Relaxed structures from a DFT study of Mo(CO)5 adsorbed on Si-terminated tetragonal MoSi2(112)

They can include metastable forms and reference structures, such as a clean host or a free molecule. Learned potentials proposed many of the starting structures, and made any amorphous part.

A slab (C5Mo33O5Si80), relaxed in rev-vdW-DF2 with the first 64 atoms held:
123
Lattice="12.8556 0 0 -0.0108 12.8556 0 0 0 27.5" pbc="T T F"
Si 0.033 0.033 6
Si 6.461 0.033 6
Si 3.244 3.247 6
Si 9.672 3.247 6
Si 0.028 6.461 6
Si 6.456 6.461 6
Si 3.239 9.675 6
Si 9.667 9.675 6
Si 4.03 0.817 6.673
Si 10.458 0.817 6.673
Si 0.814 4.031 6.673
Si 7.242 4.031 6.673
Si 4.025 7.245 6.673
Si 10.453 7.245 6.673
Si 0.808 10.459 6.673
Si 7.236 10.459 6.673
Mo 1.63 1.631 7.321
Mo 8.058 1.631 7.321
Mo 4.841 4.845 7.321
Mo 11.269 4.845 7.321
Mo 1.624 8.059 7.321
Mo 8.052 8.059 7.321
Mo 4.836 11.273 7.321
Mo 11.263 11.273 7.321
Si 5.657 2.445 7.968
Si 12.085 2.445 7.968
Si 2.44 5.659 7.968
Si 8.868 5.659 7.968
Si 5.652 8.873 7.968
Si 12.079 8.873 7.968
Si 2.435 12.087 7.968
Si 8.863 12.087 7.968
Si 0.015 0.015 8.641
Si 6.443 0.015 8.641
Si 3.226 3.229 8.641
Si 9.654 3.229 8.641
Si 0.01 6.443 8.641
Si 6.438 6.443 8.641
Si 3.221 9.657 8.641
Si 9.649 9.657 8.641
Mo 4.042 0.829 9.289
Mo 10.47 0.829 9.289
Mo 0.826 4.043 9.289
Mo 7.253 4.043 9.289
Mo 4.037 7.257 9.289
Mo 10.465 7.257 9.289
Mo 0.82 10.471 9.289
Mo 7.248 10.471 9.289
Si 1.642 1.643 9.937
Si 8.069 1.643 9.937
Si 4.853 4.857 9.937
Si 11.281 4.857 9.937
Si 1.636 8.071 9.937
Si 8.064 8.071 9.937
Si 4.847 11.285 9.937
Si 11.275 11.285 9.937
Si 5.639 2.427 10.609
Si 12.066 2.427 10.609
Si 2.422 5.641 10.609
Si 8.85 5.641 10.609
Si 5.633 8.855 10.609
Si 12.061 8.855 10.609
Si 2.417 12.069 10.609
Si 8.845 12.069 10.609
Mo 0.026 0.018 11.253
Mo 6.452 0.026 11.259
Mo 9.66 3.238 11.257
Mo 3.238 3.25 11.262
Mo 6.445 6.45 11.269
Mo 0.019 6.451 11.259
Mo 3.231 9.661 11.256
Mo 9.654 9.668 11.257
Si 4.014 0.822 11.838
Si 10.45 0.814 11.843
Si 0.829 4.005 11.847
Si 7.232 4.038 11.843
Si 3.999 7.26 11.819
Si 0.802 10.458 11.847
Si 10.454 7.244 11.85
Si 7.238 10.457 11.851
Si 8.074 1.619 12.713
Si 4.849 4.821 12.736
Si 11.25 4.845 12.671
Si 8.055 8.076 12.716
Si 4.836 11.281 12.722
Si 11.278 11.273 12.724
Si 1.638 1.66 12.801
Si 1.64 8.055 12.761
Mo 5.616 2.401 13.168
Mo 12.04 2.406 13.158
Mo 2.379 5.611 13.223
Mo 8.84 5.613 13.175
Mo 5.621 8.842 13.162
Mo 12.031 8.839 13.171
Mo 2.399 12.039 13.163
Mo 8.823 12.05 13.178
Si 12.828 6.503 13.828
Si 0.063 0 13.852
Si 6.441 0.032 13.855
Si 3.224 3.234 13.915
Si 9.722 3.209 13.863
Si 6.527 6.421 13.87
Si 3.259 9.634 13.859
Si 9.628 9.693 13.854
Si 4.201 7 14.232
Si 10.549 0.63 14.319
Si 3.968 0.771 14.303
Si 7.383 3.757 14.303
Si 0.488 4.192 14.334
Si 10.259 7.327 14.336
Si 0.879 10.283 14.329
Si 7.092 10.486 14.342
Mo 2.151 4.461 16.459
C 1.955 2.428 16.62
C 4.216 4.434 16.637
C 2.128 6.531 16.552
O 1.751 1.314 16.841
C 0.142 4.562 16.838
O 2.027 7.654 16.797
O 5.331 4.445 16.921
O 11.911 4.631 17.229
C 2.214 4.467 18.448
O 2.24 4.465 19.601

A slab (C5Mo33O5Si80), relaxed in rev-vdW-DF2 with the first 64 atoms held:
123
Lattice="12.8556 0 0 -0.0108 12.8556 0 0 0 27.5" pbc="T T F"
Si 0.033 0.033 6
Si 6.461 0.033 6
Si 3.244 3.247 6
Si 9.672 3.247 6
Si 0.028 6.461 6
Si 6.456 6.461 6
Si 3.239 9.675 6
Si 9.667 9.675 6
Si 4.03 0.817 6.673
Si 10.458 0.817 6.673
Si 0.814 4.031 6.673
Si 7.242 4.031 6.673
Si 4.025 7.245 6.673
Si 10.453 7.245 6.673
Si 0.808 10.459 6.673
Si 7.236 10.459 6.673
Mo 1.63 1.631 7.321
Mo 8.058 1.631 7.321
Mo 4.841 4.845 7.321
Mo 11.269 4.845 7.321
Mo 1.624 8.059 7.321
Mo 8.052 8.059 7.321
Mo 4.836 11.273 7.321
Mo 11.263 11.273 7.321
Si 5.657 2.445 7.968
Si 12.085 2.445 7.968
Si 2.44 5.659 7.968
Si 8.868 5.659 7.968
Si 5.652 8.873 7.968
Si 12.079 8.873 7.968
Si 2.435 12.087 7.968
Si 8.863 12.087 7.968
Si 0.015 0.015 8.641
Si 6.443 0.015 8.641
Si 3.226 3.229 8.641
Si 9.654 3.229 8.641
Si 0.01 6.443 8.641
Si 6.438 6.443 8.641
Si 3.221 9.657 8.641
Si 9.649 9.657 8.641
Mo 4.042 0.829 9.289
Mo 10.47 0.829 9.289
Mo 0.826 4.043 9.289
Mo 7.253 4.043 9.289
Mo 4.037 7.257 9.289
Mo 10.465 7.257 9.289
Mo 0.82 10.471 9.289
Mo 7.248 10.471 9.289
Si 1.642 1.643 9.937
Si 8.069 1.643 9.937
Si 4.853 4.857 9.937
Si 11.281 4.857 9.937
Si 1.636 8.071 9.937
Si 8.064 8.071 9.937
Si 4.847 11.285 9.937
Si 11.275 11.285 9.937
Si 5.639 2.427 10.609
Si 12.066 2.427 10.609
Si 2.422 5.641 10.609
Si 8.85 5.641 10.609
Si 5.633 8.855 10.609
Si 12.061 8.855 10.609
Si 2.417 12.069 10.609
Si 8.845 12.069 10.609
Mo 0.033 0.022 11.256
Mo 6.449 0.024 11.253
Mo 3.238 3.236 11.253
Mo 9.663 3.237 11.259
Mo 6.448 6.449 11.26
Mo 0.021 6.454 11.259
Mo 3.229 9.67 11.262
Mo 9.66 9.665 11.258
Si 10.452 0.815 11.849
Si 0.807 4.027 11.839
Si 7.234 4.033 11.845
Si 4.022 7.246 11.848
Si 10.441 7.243 11.846
Si 0.794 10.476 11.844
Si 7.23 10.458 11.849
Si 4.018 0.816 11.861
Si 8.076 1.621 12.723
Si 4.859 4.833 12.725
Si 11.284 4.836 12.732
Si 1.637 8.03 12.697
Si 8.07 8.05 12.733
Si 4.854 11.274 12.73
Si 11.279 11.257 12.741
Si 1.657 1.624 12.755
Mo 5.613 2.399 13.174
Mo 12.043 2.402 13.167
Mo 2.397 5.617 13.171
Mo 8.824 5.612 13.174
Mo 5.613 8.831 13.169
Mo 12.029 8.819 13.168
Mo 2.397 12.044 13.237
Mo 8.821 12.042 13.171
Si 3.28 3.207 13.845
Si 3.301 9.627 13.844
Si 0.049 12.848 13.838
Si 6.492 12.847 13.833
Si 9.709 3.2 13.86
Si 0.056 6.415 13.861
Si 6.492 6.414 13.862
Si 9.693 9.627 13.859
Si 10.568 0.575 14.329
Si 0.904 3.817 14.302
Si 7.35 3.776 14.316
Si 4.139 6.999 14.321
Si 10.549 7.013 14.319
Si 0.964 10.107 14.288
Si 7.332 10.237 14.329
Si 4.192 0.569 14.389
Mo 3.123 12.634 16.67
C 3.683 10.65 16.825
C 2.557 1.727 16.853
C 1.119 12.121 16.856
C 5.084 0.29 16.951
O 2.239 2.806 17.116
O 3.998 9.58 17.116
O 6.168 0.568 17.238
O 0.032 11.891 17.166
C 3.115 12.646 18.661
O 3.146 12.683 19.814

A slab (C5Mo33O5Si80), relaxed in rev-vdW-DF2 with the first 64 atoms held:
123
Lattice="12.8556 0 0 -0.0108 12.8556 0 0 0 27.5" pbc="T T F"
Si 0.033 0.033 6
Si 6.461 0.033 6
Si 3.244 3.247 6
Si 9.672 3.247 6
Si 0.028 6.461 6
Si 6.456 6.461 6
Si 3.239 9.675 6
Si 9.667 9.675 6
Si 4.03 0.817 6.673
Si 10.458 0.817 6.673
Si 0.814 4.031 6.673
Si 7.242 4.031 6.673
Si 4.025 7.245 6.673
Si 10.453 7.245 6.673
Si 0.808 10.459 6.673
Si 7.236 10.459 6.673
Mo 1.63 1.631 7.321
Mo 8.058 1.631 7.321
Mo 4.841 4.845 7.321
Mo 11.269 4.845 7.321
Mo 1.624 8.059 7.321
Mo 8.052 8.059 7.321
Mo 4.836 11.273 7.321
Mo 11.263 11.273 7.321
Si 5.657 2.445 7.968
Si 12.085 2.445 7.968
Si 2.44 5.659 7.968
Si 8.868 5.659 7.968
Si 5.652 8.873 7.968
Si 12.079 8.873 7.968
Si 2.435 12.087 7.968
Si 8.863 12.087 7.968
Si 0.015 0.015 8.641
Si 6.443 0.015 8.641
Si 3.226 3.229 8.641
Si 9.654 3.229 8.641
Si 0.01 6.443 8.641
Si 6.438 6.443 8.641
Si 3.221 9.657 8.641
Si 9.649 9.657 8.641
Mo 4.042 0.829 9.289
Mo 10.47 0.829 9.289
Mo 0.826 4.043 9.289
Mo 7.253 4.043 9.289
Mo 4.037 7.257 9.289
Mo 10.465 7.257 9.289
Mo 0.82 10.471 9.289
Mo 7.248 10.471 9.289
Si 1.642 1.643 9.937
Si 8.069 1.643 9.937
Si 4.853 4.857 9.937
Si 11.281 4.857 9.937
Si 1.636 8.071 9.937
Si 8.064 8.071 9.937
Si 4.847 11.285 9.937
Si 11.275 11.285 9.937
Si 5.639 2.427 10.609
Si 12.066 2.427 10.609
Si 2.422 5.641 10.609
Si 8.85 5.641 10.609
Si 5.633 8.855 10.609
Si 12.061 8.855 10.609
Si 2.417 12.069 10.609
Si 8.845 12.069 10.609
Mo 0.036 0.026 11.263
Mo 6.447 0.026 11.256
Mo 3.233 3.237 11.268
Mo 9.665 3.238 11.259
Mo 0.019 6.449 11.256
Mo 6.448 6.449 11.258
Mo 3.229 9.666 11.26
Mo 9.652 9.667 11.253
Si 4.045 0.792 11.819
Si 10.465 0.799 11.837
Si 0.821 4.022 11.842
Si 10.449 7.238 11.843
Si 0.781 10.476 11.848
Si 7.235 10.452 11.846
Si 7.241 4.033 11.852
Si 4.024 7.247 11.851
Si 1.605 1.639 12.737
Si 8.064 1.634 12.721
Si 4.857 4.849 12.715
Si 11.256 4.861 12.712
Si 1.622 8.04 12.669
Si 8.051 8.074 12.723
Si 4.831 11.289 12.758
Si 11.292 11.283 12.809
Mo 5.626 2.415 13.162
Mo 12.04 2.404 13.169
Mo 2.395 5.631 13.175
Mo 8.831 5.62 13.178
Mo 5.617 8.825 13.171
Mo 12.04 8.828 13.157
Mo 2.388 12.026 13.222
Mo 8.814 12.051 13.163
Si 3.278 9.622 13.829
Si 0.015 0.018 13.918
Si 6.421 0.054 13.858
Si 9.665 3.234 13.855
Si 3.205 3.319 13.868
Si 6.47 6.425 13.854
Si 12.845 6.513 13.863
Si 9.632 9.705 13.851
Si 3.785 0.994 14.234
Si 10.382 0.783 14.298
Si 7.25 3.906 14.344
Si 0.536 4.174 14.301
Si 4.099 7.06 14.337
Si 10.265 7.338 14.32
Si 0.964 10.137 14.335
Si 7.055 10.533 14.328
Mo 1.219 11.83 16.449
C 3.29 11.752 16.53
C 1.246 1.038 16.624
C 12.039 11.698 16.636
C 1.248 9.819 16.836
O 4.41 11.626 16.778
O 1.272 2.154 16.906
O 10.923 11.535 16.875
O 1.268 8.734 17.238
C 1.258 11.904 18.437
O 1.277 11.941 19.59

A slab (C5Mo33O5Si80), relaxed in rev-vdW-DF2 with the first 64 atoms held:
123
Lattice="12.8556 0 0 -0.0108 12.8556 0 0 0 27.5" pbc="T T F"
Si 0.033 0.033 6
Si 6.461 0.033 6
Si 3.244 3.247 6
Si 9.672 3.247 6
Si 0.028 6.461 6
Si 6.456 6.461 6
Si 3.239 9.675 6
Si 9.667 9.675 6
Si 4.03 0.817 6.673
Si 10.458 0.817 6.673
Si 0.814 4.031 6.673
Si 7.242 4.031 6.673
Si 4.025 7.245 6.673
Si 10.453 7.245 6.673
Si 0.808 10.459 6.673
Si 7.236 10.459 6.673
Mo 1.63 1.631 7.321
Mo 8.058 1.631 7.321
Mo 4.841 4.845 7.321
Mo 11.269 4.845 7.321
Mo 1.624 8.059 7.321
Mo 8.052 8.059 7.321
Mo 4.836 11.273 7.321
Mo 11.263 11.273 7.321
Si 5.657 2.445 7.968
Si 12.085 2.445 7.968
Si 2.44 5.659 7.968
Si 8.868 5.659 7.968
Si 5.652 8.873 7.968
Si 12.079 8.873 7.968
Si 2.435 12.087 7.968
Si 8.863 12.087 7.968
Si 0.015 0.015 8.641
Si 6.443 0.015 8.641
Si 3.226 3.229 8.641
Si 9.654 3.229 8.641
Si 0.01 6.443 8.641
Si 6.438 6.443 8.641
Si 3.221 9.657 8.641
Si 9.649 9.657 8.641
Mo 4.042 0.829 9.289
Mo 10.47 0.829 9.289
Mo 0.826 4.043 9.289
Mo 7.253 4.043 9.289
Mo 4.037 7.257 9.289
Mo 10.465 7.257 9.289
Mo 0.82 10.471 9.289
Mo 7.248 10.471 9.289
Si 1.642 1.643 9.937
Si 8.069 1.643 9.937
Si 4.853 4.857 9.937
Si 11.281 4.857 9.937
Si 1.636 8.071 9.937
Si 8.064 8.071 9.937
Si 4.847 11.285 9.937
Si 11.275 11.285 9.937
Si 5.639 2.427 10.609
Si 12.066 2.427 10.609
Si 2.422 5.641 10.609
Si 8.85 5.641 10.609
Si 5.633 8.855 10.609
Si 12.061 8.855 10.609
Si 2.417 12.069 10.609
Si 8.845 12.069 10.609
Mo 0.025 0.023 11.26
Mo 6.454 0.024 11.259
Mo 3.237 3.237 11.258
Mo 9.663 3.242 11.26
Mo 6.455 6.45 11.255
Mo 0.016 6.452 11.25
Mo 3.23 9.664 11.259
Mo 9.661 9.663 11.25
Si 4.019 0.815 11.846
Si 10.452 0.818 11.848
Si 0.804 4.031 11.845
Si 7.234 4.043 11.847
Si 4.019 7.244 11.848
Si 0.8 10.461 11.845
Si 7.229 10.456 11.848
Si 10.442 7.243 11.862
Si 1.646 1.622 12.734
Si 8.069 1.609 12.711
Si 4.854 4.827 12.732
Si 11.286 4.847 12.737
Si 1.643 8.05 12.723
Si 8.08 8.051 12.748
Si 4.853 11.262 12.733
Si 11.281 11.263 12.727
Mo 5.606 2.392 13.167
Mo 12.043 2.404 13.172
Mo 2.398 5.613 13.17
Mo 8.831 5.62 13.234
Mo 5.61 8.829 13.168
Mo 12.035 8.827 13.176
Mo 2.389 12.04 13.174
Mo 8.819 12.043 13.172
Si 9.717 3.2 13.843
Si 0.068 6.419 13.826
Si 6.479 6.418 13.829
Si 9.705 9.634 13.837
Si 3.273 3.198 13.86
Si 3.273 9.629 13.86
Si 0.054 12.844 13.861
Si 6.481 12.839 13.862
Si 4.132 0.58 14.318
Si 10.561 0.583 14.325
Si 7.363 3.725 14.301
Si 0.914 3.805 14.32
Si 4.131 7.004 14.325
Si 0.91 10.215 14.316
Si 7.345 10.219 14.323
Si 10.613 7.005 14.398
Mo 9.587 6.23 16.695
C 7.519 6.248 16.849
C 9.571 4.17 16.878
C 11.608 6.135 16.924
C 9.582 8.261 16.897
O 6.402 6.257 17.135
O 9.578 3.056 17.179
O 12.732 6.066 17.18
O 9.585 9.386 17.157
C 9.604 6.274 18.685
O 9.65 6.331 19.837
